Relaxed structures: I-42d AgGaS2(110) on R-3m YOF(0001)

2 cells of AgGaS2(110) on 7 of YOF(0001), with [1-11] along [10-10]; the film is strained by +4.1% and −0.2% in the plane and −1.8% along its normal. The learned potential PET-MAD placed the film on the substrate, for up to three pairs of terminations. DFT then relaxed up to 6 Å on each side of the interface, with the rest of the substrate held and the rest of the film rigid, and the same atoms of each slab alone.

The interface (22 Ag, 42 F, 22 Ga, 42 O, 44 S and 42 Y atoms), relaxed in r2SCAN+rVV10:
214
Lattice="0 6.5576 0 -13.2511 -3.2788 0 0 0 53.76" pbc="T T F"
F -11.356 -2.182 6.817
F -13.249 1.097 6.817
F -9.463 1.097 6.817
F -5.676 1.097 6.817
F -1.891 1.097 6.817
F -7.569 4.375 6.817
F -3.784 4.376 6.817
Y -9.465 -1.093 7.88
Y -5.679 -1.093 7.88
Y -11.358 2.186 7.88
Y -7.572 2.186 7.88
Y -3.786 2.186 7.88
Y 0 2.185 7.88
Y -1.893 5.464 7.88
O -13.25 -3.279 8.451
O -11.357 0 8.451
O -7.571 0 8.451
O -3.784 0 8.451
O -9.464 3.279 8.451
O -5.678 3.279 8.451
O -1.892 3.279 8.451
O -9.464 -1.092 10.136
O -5.678 -1.092 10.136
O -11.358 2.186 10.136
O -7.572 2.186 10.136
O -3.785 2.186 10.136
O 0.001 2.186 10.136
O -1.893 5.465 10.136
Y -11.359 0.001 10.698
Y -7.573 0.001 10.698
Y -3.787 0 10.698
Y -0.001 0 10.698
Y -9.466 3.279 10.698
Y -5.68 3.279 10.698
Y -1.894 3.279 10.698
F -11.358 -2.186 11.758
F -9.465 1.093 11.758
F -5.679 1.093 11.758
F -1.893 1.093 11.758
F -7.572 4.372 11.758
F -3.786 4.372 11.758
F 0 4.372 11.758
F -11.358 0 13.114
F -7.572 0 13.114
F -3.786 0 13.114
F 0 0 13.114
F -9.465 3.279 13.114
F -5.679 3.279 13.114
F -1.893 3.279 13.114
Y -11.358 -2.186 14.161
Y -9.465 1.093 14.161
Y -5.679 1.093 14.161
Y -1.893 1.093 14.161
Y -7.572 4.372 14.161
Y -3.786 4.372 14.161
Y 0 4.372 14.161
O -9.465 -1.093 14.716
O -5.679 -1.093 14.716
O -11.358 2.186 14.716
O -7.572 2.186 14.716
O -3.786 2.186 14.716
O 0 2.186 14.716
O -1.893 5.465 14.716
O -11.358 -2.186 16.433
O -9.465 1.093 16.433
O -5.679 1.093 16.433
O -1.893 1.093 16.433
O -7.572 4.372 16.433
O -3.786 4.372 16.433
O 0 4.372 16.433
Y -9.465 -1.093 16.989
Y -5.679 -1.093 16.989
Y -11.358 2.186 16.989
Y -7.572 2.186 16.989
Y -3.786 2.186 16.989
Y 0 2.186 16.989
Y -1.893 5.465 16.989
F -11.358 0 18.035
F -7.572 0 18.035
F -3.786 0 18.035
F 0 0 18.035
F -9.465 3.279 18.035
F -5.679 3.279 18.035
F -1.893 3.279 18.035
F -13.246 -1.088 19.384
F -9.439 -1.067 19.429
F -5.689 -1.093 19.387
F -11.364 2.161 19.399
F -7.565 2.197 19.39
F -3.808 2.19 19.405
F -1.884 5.435 19.391
Y -3.793 0.012 20.426
Y -0.014 6.543 20.398
Y -11.33 0.001 20.459
Y -7.584 0.002 20.459
Y -1.92 3.244 20.454
Y -9.441 3.325 20.453
Y -5.653 3.259 20.458
O -1.886 1.078 20.945
O -11.37 -2.2 20.953
O -5.727 1.067 21.018
O -9.444 1.19 21.026
O -0.008 4.303 21.033
O -7.5 4.353 21.038
O -3.795 4.408 20.998
O -0.054 6.526 22.619
O -11.205 -0.03 22.701
O -7.683 -0.042 22.732
O -3.775 0.065 22.661
O -2.042 3.19 22.729
O -5.556 3.196 22.768
O -9.431 3.429 22.765
Y -11.454 -2.21 23.224
Y -0.011 4.332 23.222
Y -5.763 1.017 23.288
Y -1.844 1.028 23.275
Y -9.464 1.237 23.272
Y -7.451 4.332 23.298
Y -3.766 4.484 23.255
F -13.235 -1.036 24.013
F -11.444 2.198 24.055
F -5.646 -1.117 24.195
F -1.86 5.366 24.22
F -7.548 2.217 24.299
F -4.31 1.114 25.041
F -10.975 -1.566 25.321
S -8.085 -0.765 25.959
S -1.395 1.148 26.225
S -4.26 3.568 26.552
S -10.921 1.47 26.711
Ga -10.155 -0.698 26.764
Ga -3.508 1.407 26.75
Ag -6.734 3.913 26.936
Ag -0.058 5.706 26.917
Ag -7.02 0.122 28.093
S -4.461 0.159 28.382
Ag -0.3 1.879 28.361
S -11.001 -1.819 28.512
Ga -3.614 4.585 28.482
Ga -10.23 2.581 28.562
S -1.327 4.286 28.645
S -7.92 2.5 28.661
S -4.599 3.493 30.267
S -11.249 1.666 30.393
S -7.552 -0.837 30.548
Ga -6.9 3.524 30.462
Ga -0.29 5.172 30.478
Ag -10.046 -0.634 30.561
S -0.987 0.798 30.605
Ag -3.503 1.168 30.572
S -7.631 2.423 32.333
S -1.006 4.062 32.333
Ag -10.168 2.713 32.432
Ag -3.542 4.352 32.432
Ga -6.918 0.253 32.482
Ga -0.292 1.893 32.482
S -11.24 -1.508 32.62
S -4.615 0.132 32.62
S -7.926 -0.695 34.308
S -1.301 0.945 34.308
Ga -10.228 -0.565 34.448
Ga -3.603 1.075 34.448
Ag -6.852 3.523 34.491
Ag -0.227 5.162 34.491
S -10.941 1.605 34.594
S -4.315 3.244 34.594
S -10.944 -1.676 36.313
S -4.319 -0.036 36.313
Ag -6.855 0.253 36.412
Ag -0.23 1.893 36.412
Ga -10.231 2.712 36.462
Ga -3.605 4.352 36.462
S -7.928 2.591 36.6
S -1.302 4.23 36.6
S -11.239 1.765 38.288
S -4.614 3.404 38.288
Ga -6.916 3.534 38.428
Ga -0.29 5.173 38.428
Ag -10.165 -0.576 38.471
Ag -3.54 1.064 38.471
S -7.628 -0.854 38.574
S -1.002 0.785 38.574
S -7.631 2.423 40.294
S -1.006 4.062 40.294
Ga -6.918 0.253 40.443
Ga -0.292 1.893 40.443
Ag -10.168 2.713 40.393
Ag -3.542 4.352 40.393
S -11.24 -1.508 40.581
S -4.615 0.132 40.581
S -7.928 -0.705 42.279
S -1.303 0.935 42.279
Ga -10.242 -0.57 42.41
Ga -3.616 1.069 42.41
Ag -6.807 3.524 42.459
Ag -0.182 5.163 42.459
S -10.904 1.614 42.55
S -4.279 3.254 42.55
S -10.996 -1.699 44.244
S -4.371 -0.06 44.244
Ga -10.168 2.724 44.436
Ga -3.543 4.364 44.436
Ag -6.986 -0.023 44.57
Ag -0.36 1.616 44.57
S -7.864 2.493 44.564
S -1.239 4.132 44.564
Ga -6.717 3.943 45.864
Ga -0.091 5.582 45.864
Ag -9.739 -0.366 45.96
Ag -3.113 1.274 45.96
S -11.175 1.799 46.241
S -4.549 3.438 46.241
S -7.534 -0.896 46.887
S -0.909 0.743 46.887

The strained slab of I-42d AgGaS2(110) alone (22 Ag, 22 Ga and 44 S atoms), relaxed in r2SCAN+rVV10:
88
Lattice="0 6.5576 0 -13.2511 -3.2788 0 0 0 34.56" pbc="T T F"
S -7.923 -0.729 6.845
S -1.297 0.911 6.846
S -10.831 1.634 7.439
S -4.205 3.273 7.439
Ga -9.809 -0.348 7.828
Ga -3.183 1.291 7.827
Ag -6.664 3.893 7.772
Ag -0.038 5.532 7.772
Ag -7.058 0.097 9.05
Ag -0.431 1.736 9.05
S -11.024 -1.667 9.186
S -4.399 -0.027 9.185
Ga -10.22 2.743 9.326
Ga -3.595 4.383 9.325
S -7.926 2.531 9.509
S -1.301 4.169 9.509
S -11.223 1.758 11.154
S -4.597 3.398 11.154
Ga -6.894 3.508 11.304
Ga -0.269 5.147 11.304
S -7.585 -0.864 11.414
Ag -10.123 -0.58 11.357
S -0.96 0.775 11.414
Ag -3.498 1.059 11.356
S -7.618 2.405 13.164
S -0.993 4.044 13.164
Ga -6.905 0.235 13.313
Ga -0.279 1.874 13.313
Ag -10.155 2.695 13.262
Ag -3.529 4.334 13.262
S -11.227 -1.526 13.45
S -4.602 0.114 13.45
S -7.913 -0.713 15.139
S -1.288 0.927 15.139
Ga -10.215 -0.583 15.278
Ga -3.59 1.057 15.278
Ag -6.839 3.505 15.321
Ag -0.214 5.144 15.321
S -10.928 1.587 15.425
S -4.302 3.226 15.425
S -10.931 -1.694 17.144
S -4.306 -0.055 17.144
Ag -6.842 0.235 17.243
Ag -0.216 1.875 17.243
Ga -10.217 2.694 17.293
Ga -3.592 4.333 17.293
S -7.914 2.573 17.431
S -1.289 4.212 17.431
S -11.226 1.746 19.119
S -4.601 3.386 19.119
Ag -10.152 -0.594 19.302
Ag -3.527 1.046 19.302
Ga -6.903 3.516 19.259
Ga -0.277 5.155 19.259
S -7.615 -0.872 19.405
S -0.989 0.767 19.405
S -7.618 2.405 21.124
S -0.993 4.044 21.124
Ag -10.155 2.695 21.223
Ag -3.529 4.334 21.223
Ga -6.905 0.235 21.273
Ga -0.279 1.874 21.273
S -11.227 -1.526 21.411
S -4.602 0.114 21.411
S -7.915 -0.723 23.109
S -1.29 0.917 23.109
Ga -10.229 -0.588 23.24
Ga -3.603 1.051 23.24
Ag -6.794 3.505 23.289
Ag -0.169 5.145 23.289
S -10.891 1.596 23.381
S -4.266 3.236 23.381
S -10.983 -1.717 25.075
S -4.358 -0.078 25.075
Ga -10.155 2.706 25.267
Ga -3.53 4.346 25.267
Ag -6.973 -0.041 25.401
Ag -0.347 1.598 25.401
S -7.851 2.474 25.394
S -1.226 4.114 25.394
Ga -6.704 3.925 26.694
Ga -0.078 5.564 26.694
Ag -9.725 -0.384 26.791
Ag -3.1 1.255 26.791
S -11.161 1.781 27.072
S -4.536 3.42 27.072
S -7.521 -0.914 27.718
S -0.895 0.725 27.718
